Relaxed structures from a DFT study of one Bi atom on free-standing pristine monolayer 1T-ZrS2

They can include metastable forms and reference structures, such as a clean host or a free molecule. Learned potentials proposed many of the starting structures, and made any amorphous part.

A slab (BiS32Zr16, net moment 1 μB), relaxed in r2SCAN+rVV10:
49
Lattice="14.7135 0 0 -7.3568 12.7423 0 0 0 17" pbc="T T F"
S 0.936 2.661 6.334
S 4.646 2.684 6.339
S 8.224 2.684 6.339
S 11.934 2.661 6.331
S 6.435 5.784 6.339
S 4.601 9.008 6.331
S 8.27 9.008 6.332
S -4.587 12.226 6.334
S 2.742 12.226 6.332
S -0.922 5.835 6.37
S 2.776 5.829 6.376
S 10.094 5.83 6.377
S -2.767 9.03 6.37
S 0.923 9.03 6.369
S -0.922 12.235 6.377
S 6.436 12.213 6.433
Zr -0.923 1.709 7.673
Zr 2.899 1.676 7.725
Zr 9.972 1.676 7.724
Zr 6.435 7.802 7.724
Zr -6.341 11.092 7.674
Zr 4.496 11.093 7.672
Zr 0.934 4.809 7.819
Zr 11.935 4.808 7.818
Zr 2.74 7.935 7.817
Zr 10.13 7.936 7.819
Zr -0.921 7.965 7.782
Zr -2.727 11.151 7.818
Zr 0.883 11.151 7.818
Zr 6.435 1.597 7.888
Zr 4.598 4.778 7.887
Zr 8.272 4.778 7.887
S -0.923 3.678 9.25
S 2.791 10.108 9.248
S 0.937 0.544 9.332
S 4.557 0.535 9.273
S 8.314 0.535 9.272
S 11.934 0.542 9.333
S 2.74 3.682 9.272
S 6.435 3.718 9.335
S 10.13 3.682 9.272
S -2.759 6.904 9.274
S 0.915 6.904 9.274
S 4.618 6.936 9.271
S 8.252 6.935 9.272
S -4.636 10.109 9.25
S -0.922 10.087 9.274
S 6.435 10.066 9.332
Bi 6.437 12.212 10.669

A slab (BiS32Zr16, net moment 1 μB), relaxed in r2SCAN+rVV10:
49
Lattice="14.7135 0 0 -7.3568 12.7423 0 0 0 17" pbc="T T F"
S 11.891 2.668 6.148
S -2.75 9.021 6.142
S 2.715 12.26 6.148
S -0.905 5.819 6.174
S 10.079 5.819 6.216
S 0.946 9.024 6.174
S -0.919 12.253 6.216
S 0.942 2.615 6.259
S 4.601 2.659 6.258
S 8.228 2.683 6.264
S 2.788 5.823 6.253
S 6.435 5.835 6.258
S 4.644 9.026 6.259
S 8.26 9.086 6.282
S -4.658 12.195 6.282
S 6.511 12.168 6.284
Zr 13.679 1.626 7.528
Zr 4.512 11.232 7.528
Zr -2.759 4.808 7.629
Zr -4.58 7.956 7.597
Zr -0.913 7.96 7.598
Zr -2.742 11.138 7.598
Zr 0.894 11.135 7.629
Zr 2.841 1.603 7.661
Zr 6.441 1.588 7.736
Zr 10.063 1.623 7.68
Zr 0.908 4.771 7.658
Zr 8.282 4.777 7.736
Zr 6.47 7.887 7.662
Zr 2.759 7.978 7.659
Zr 4.572 4.793 7.762
Zr -6.357 11.104 7.869
S 4.59 0.495 9.138
S 8.284 0.505 9.13
S 11.938 0.54 9.06
S -0.946 3.704 9.058
S 2.742 3.699 9.148
S 10.142 3.723 9.13
S -2.732 6.904 9.068
S 0.915 6.904 9.075
S 4.605 6.926 9.148
S 8.304 6.927 9.138
S -4.429 9.99 9.121
S -0.908 10.063 9.068
S 2.756 10.116 9.058
S 0.799 0.656 9.211
S 6.442 3.714 9.166
S 6.268 10.13 9.211
Bi 7.677 11.495 10.858

A slab (BiS32Zr16, net moment 1 μB), relaxed in r2SCAN+rVV10:
49
Lattice="14.7135 0 0 -7.3568 12.7423 0 0 0 17" pbc="T T F"
S 0.914 2.664 5.828
S 4.659 2.691 5.821
S 11.889 2.69 5.826
S 8.273 8.954 5.829
S -4.596 12.201 5.832
S 6.429 12.204 5.838
S 8.274 2.669 5.918
S -0.942 5.841 5.886
S 2.774 5.841 5.885
S 6.448 5.832 5.919
S 10.099 5.832 5.92
S -2.771 9.007 5.886
S 0.917 9.024 5.874
S 4.604 9.009 5.887
S -0.913 12.224 5.885
S 2.747 12.225 5.887
Zr 2.843 1.642 7.165
Zr 13.702 1.645 7.175
Zr 8.273 11.043 7.184
Zr 0.916 4.78 7.291
Zr -0.92 7.965 7.322
Zr 2.752 7.967 7.321
Zr -2.761 11.149 7.292
Zr 0.916 11.143 7.32
Zr 4.594 11.149 7.295
Zr 6.454 1.589 7.353
Zr 10.092 1.589 7.356
Zr -2.77 4.796 7.357
Zr 4.601 4.796 7.354
Zr 8.273 4.778 7.38
Zr -4.589 7.947 7.358
Zr 6.421 7.946 7.358
S 0.919 0.534 8.653
S 4.548 0.542 8.728
S 11.995 0.542 8.733
S -0.908 3.672 8.732
S 2.742 3.669 8.728
S -4.629 10.119 8.735
S 6.464 10.118 8.736
S 8.272 0.521 8.803
S 6.422 3.708 8.801
S 10.124 3.709 8.804
S -2.753 6.906 8.806
S 0.917 6.884 8.756
S 4.586 6.904 8.805
S 8.273 6.913 8.804
S -0.936 10.095 8.756
S 2.768 10.094 8.757
Bi 0.977 0.636 11.179

A slab (BiS32Zr16, net moment 1 μB), relaxed in r2SCAN+rVV10:
49
Lattice="14.7135 0 0 -7.3568 12.7423 0 0 0 17" pbc="T T F"
S 6.101 12.379 6.042
S 0.848 3.015 6.146
S 11.379 3.064 6.281
S 2.385 12.29 6.521
S -1.004 6.038 6.717
Zr 13.505 2.051 6.926
S 2.98 5.875 6.91
S 0.948 9.025 6.922
S 7.98 2.78 6.968
S 9.909 6.093 7.087
S 4.92 8.912 7.155
S -1.138 12.172 7.226
S 6.415 5.96 7.337
S -2.888 9.143 7.326
S 4.376 2.44 7.476
Zr 4.342 11.33 7.535
Zr 0.889 4.767 7.911
S 8.313 9.314 7.929
Zr 9.974 1.724 8.019
S -4.715 12.175 7.963
Zr 11.867 4.881 8.134
Zr -0.855 7.928 8.365
Zr 2.804 8.004 8.398
Zr 0.882 11.155 8.38
Bi -0.002 0.005 8.499
Zr 6.47 1.589 8.614
Zr 4.548 4.741 8.599
Zr 8.207 4.816 8.628
Zr -4.517 7.866 8.858
S 12.069 0.569 9.032
Zr -2.62 11.02 8.975
S -0.962 3.433 9.064
Zr 6.464 7.977 9.085
Zr 3.011 1.412 9.46
S 2.978 10.304 9.52
S 10.241 3.602 9.668
S 0.936 6.783 9.658
S 8.492 0.572 9.767
S 2.431 3.831 9.839
S -2.558 6.653 9.905
S -0.627 9.964 10.025
S 6.406 3.719 10.073
S 4.373 6.868 10.087
Zr -6.152 10.696 10.067
S 8.357 6.706 10.276
S 4.969 0.453 10.473
S -4.028 9.682 10.713
S 6.504 9.732 10.846
S 1.256 0.364 10.958

A slab (BiS32Zr16, net moment 1 μB), relaxed in r2SCAN+rVV10:
49
Lattice="14.7135 0 0 -7.3568 12.7423 0 0 0 17" pbc="T T F"
S 11.854 2.734 6.404
S 8.182 2.741 6.488
S -1.001 12.175 6.528
S 2.762 12.153 6.466
S -0.897 5.793 6.604
S 10.054 5.892 6.597
S -2.797 9.041 6.617
S 0.924 8.954 6.564
S 2.753 5.792 6.708
S 6.343 5.907 6.729
S 4.61 8.98 6.671
S 1.029 2.547 6.841
S 4.452 2.656 6.783
S 6.584 12.117 6.809
S 8.221 9.193 6.896
S -4.745 12.265 6.954
Zr 13.604 1.651 7.739
Zr 10.012 1.607 7.808
Zr 6.401 1.601 7.924
Zr 0.883 11.145 7.923
Zr 11.876 4.833 8.005
Zr -0.939 7.951 8.008
Zr 4.532 11.134 8.003
Zr 0.883 4.771 8.127
Zr 8.224 4.809 8.055
Zr 2.725 7.954 8.093
Zr 10.06 8.007 8.069
Zr -2.756 11.128 8.095
Zr 4.587 4.811 8.224
Zr 6.438 8.022 8.227
Zr 2.822 1.571 8.465
Zr -6.421 11.304 8.634
S 8.298 0.517 9.327
S 11.745 0.576 9.345
S -1.025 3.664 9.447
S 10.083 3.659 9.378
S 2.689 10.123 9.449
S 6.47 3.673 9.506
S -2.747 6.861 9.468
S 0.863 6.914 9.521
S -0.861 10.06 9.451
S 4.903 0.462 9.569
S 4.527 6.927 9.62
S 8.28 6.87 9.563
S 2.694 3.786 9.697
S -4.432 9.942 9.656
S 6.245 10.128 9.693
S 2.083 0.119 10.442
Bi -0.352 0.811 10.596
